Relaxed structures: P4/mmm MnGa(101) on P42/mnm CrO2(101)

2 cells of MnGa(101) on 2 of CrO2(101), with [010] along [10-1]; the film is strained by −3.6% and −4.5% in the plane and +4.5% along its normal. The learned potential PET-MAD placed the film on the substrate, for up to three pairs of terminations. DFT then relaxed up to 6 Å on each side of the interface, with the rest of the substrate held and the rest of the film rigid, and the same atoms of each slab alone.

The interface (20 Cr, 24 Ga, 24 Mn and 40 O atoms), relaxed in r2SCAN+rVV10:
108
Lattice="0 5.2827 0 -8.8125 0 0 0 0 38.4" pbc="T T F"
O -7.479 0.035 6.936
O -3.073 0.035 6.936
O -7.943 2.677 6.936
O -3.537 2.677 6.936
Cr -4.406 1.147 7.671
Cr 0 1.147 7.671
Cr -6.609 3.789 7.671
Cr -2.203 3.789 7.671
O -5.74 2.26 8.407
O -1.333 2.26 8.407
O -5.276 4.901 8.407
O -0.87 4.901 8.407
O -7.943 1.069 9.367
O -3.537 1.069 9.367
O -7.479 3.71 9.367
O -3.073 3.71 9.367
Cr -6.609 2.181 10.102
Cr -2.203 2.181 10.102
Cr -4.406 4.823 10.102
Cr 0 4.823 10.102
O -5.74 0.652 10.838
O -1.333 0.652 10.838
O -5.276 3.294 10.838
O -0.87 3.294 10.838
O -7.479 2.103 11.797
O -3.073 2.103 11.797
O -7.943 4.744 11.797
O -3.537 4.744 11.797
Cr -6.609 0.574 12.533
Cr -2.203 0.574 12.533
Cr -4.406 3.215 12.533
Cr 0 3.215 12.533
O -5.265 1.68 13.271
O -0.864 1.683 13.273
O -5.745 4.322 13.271
O -1.337 4.322 13.272
O -7.477 0.486 14.229
O -3.067 0.488 14.228
O -7.947 3.133 14.23
O -3.537 3.13 14.23
Cr -8.794 1.598 14.948
Cr -4.381 1.594 14.945
Cr -6.628 4.232 14.946
Cr -2.217 4.231 14.949
O -5.279 0.071 15.685
O -0.883 0.081 15.695
O -5.725 2.716 15.693
O -1.315 2.722 15.703
O -7.933 1.497 16.686
O -3.53 1.486 16.687
O -7.48 4.132 16.687
O -3.081 4.132 16.689
Cr -6.578 2.573 17.303
Cr -2.166 2.576 17.327
Cr -4.426 5.216 17.288
Cr -0.034 5.218 17.301
O -5.68 1.109 18.122
O -1.275 1.106 18.149
O -5.33 3.758 18.138
O -0.915 3.76 18.16
Mn -5.617 1.181 19.933
Mn -5.601 3.808 19.931
Mn -1.191 1.169 19.966
Mn -1.188 3.8 19.959
Ga -7.753 2.504 20.205
Ga -3.349 2.502 20.206
Ga -3.351 5.148 20.241
Ga -7.75 5.142 20.266
Ga -4.948 2.498 22.314
Ga -0.537 2.498 22.325
Ga -4.948 5.144 22.33
Ga -0.54 5.143 22.346
Mn -2.718 3.823 22.446
Mn -7.131 1.181 22.463
Mn -2.723 1.183 22.453
Mn -7.122 3.821 22.457
Mn -8.806 1.182 24.632
Mn -4.4 1.182 24.627
Mn -8.805 3.821 24.625
Mn -4.398 3.821 24.62
Ga -6.594 2.5 24.654
Ga -2.189 2.501 24.652
Ga -6.595 5.142 24.657
Ga -2.189 5.142 24.657
Mn -6.035 1.179 26.884
Mn -1.629 1.179 26.884
Ga -8.238 2.5 26.884
Ga -3.832 2.5 26.884
Mn -6.035 3.82 26.884
Mn -1.629 3.82 26.884
Ga -8.238 5.141 26.884
Ga -3.832 5.141 26.884
Mn -7.647 1.179 29.186
Mn -3.24 1.179 29.186
Ga -5.444 2.5 29.186
Ga -1.037 2.5 29.186
Mn -7.647 3.82 29.186
Mn -3.24 3.82 29.186
Ga -5.444 5.141 29.186
Ga -1.037 5.141 29.186
Mn -4.853 1.179 31.487
Mn -0.446 1.179 31.487
Ga -7.056 2.5 31.487
Ga -2.65 2.5 31.487
Mn -4.853 3.82 31.487
Mn -0.446 3.82 31.487
Ga -7.056 5.141 31.487
Ga -2.65 5.141 31.487

The strained slab of P4/mmm MnGa(101) alone (24 Ga and 24 Mn atoms), relaxed in r2SCAN+rVV10:
48
Lattice="0 5.2827 0 -8.8125 0 0 0 0 25.6" pbc="T T F"
Ga -7.653 2.486 6.966
Ga -3.247 2.486 6.966
Ga -7.653 5.127 6.966
Ga -3.247 5.127 6.966
Mn -5.455 1.165 7.199
Mn -1.049 1.165 7.199
Mn -5.455 3.806 7.199
Mn -1.049 3.806 7.199
Ga -4.818 2.486 9.421
Ga -0.411 2.486 9.421
Ga -4.818 5.127 9.421
Ga -0.411 5.127 9.421
Mn -7.038 1.165 9.475
Mn -2.632 1.165 9.475
Mn -7.038 3.807 9.475
Mn -2.632 3.807 9.475
Mn -8.7 1.165 11.689
Mn -4.293 1.165 11.689
Ga -6.493 2.486 11.702
Ga -2.086 2.486 11.702
Mn -8.7 3.807 11.689
Mn -4.293 3.807 11.689
Ga -6.493 5.127 11.702
Ga -2.086 5.127 11.702
Mn -5.909 1.165 13.951
Mn -1.503 1.165 13.951
Ga -8.112 2.486 13.951
Ga -3.706 2.486 13.951
Mn -5.909 3.806 13.951
Mn -1.503 3.806 13.951
Ga -8.112 5.127 13.951
Ga -3.706 5.127 13.951
Mn -7.521 1.165 16.252
Mn -3.115 1.165 16.252
Ga -5.318 2.486 16.252
Ga -0.911 2.486 16.252
Mn -7.521 3.806 16.252
Mn -3.115 3.806 16.252
Ga -5.318 5.127 16.252
Ga -0.911 5.127 16.252
Mn -4.727 1.165 18.553
Mn -0.32 1.165 18.553
Ga -6.93 2.486 18.553
Ga -2.523 2.486 18.553
Mn -4.727 3.806 18.553
Mn -0.32 3.806 18.553
Ga -6.93 5.127 18.553
Ga -2.523 5.127 18.553
